Relaxed crystal structures

CaNbO3 (Pnma), relaxed in r2SCAN+rVV10:
{"group": "Pnma", "cell": {"a": 5.636, "b": 7.854, "c": 5.481}, "sites": [["Ca", "4c", 0.0519, 0.25, 0.4904], ["Nb", "4a", 0, 0, 0], ["O", "4c", 0.4746, 0.25, 0.5854], ["O", "8d", 0.2037, 0.5449, 0.6992]]}

NaIrO3 (Cmcm), relaxed in r2SCAN+rVV10:
{"group": "Cmcm", "cell": {"a": 3.06, "b": 10.052, "c": 7.132}, "sites": [["Na", "4c", 0, 0.2511, 0.25], ["Ir", "4a", 0, 0, 0], ["O", "4c", 0, 0.9267, 0.25], ["O", "8f", 0, 0.3837, 0.558]]}

NaIrO3 (Cmcm), relaxed in r2SCAN:
{"group": "Cmcm", "cell": {"a": 3.067, "b": 10.166, "c": 7.152}, "sites": [["Na", "4c", 0, 0.2515, 0.25], ["Ir", "4a", 0, 0, 0], ["O", "4c", 0, 0.9277, 0.25], ["O", "8f", 0, 0.385, 0.5574]]}

LiReO3 (R3c), relaxed in r2SCAN+rVV10:
{"group": "R3c", "cell": {"a": 5.045, "c": 13.483}, "sites": [["Li", "6a", 0, 0, 0], ["Re", "6a", 0, 0, 0.214], ["O", "18b", 0.0485, 0.3382, 0.2937]]}

LaCuO3 (R-3c), relaxed in r2SCAN+rVV10:
{"group": "R-3c", "cell": {"a": 5.474, "c": 13.135}, "sites": [["La", "6a", 0, 0, 0.25], ["Cu", "6b", 0, 0, 0], ["O", "18e", 0.4491, 0, 0.25]]}
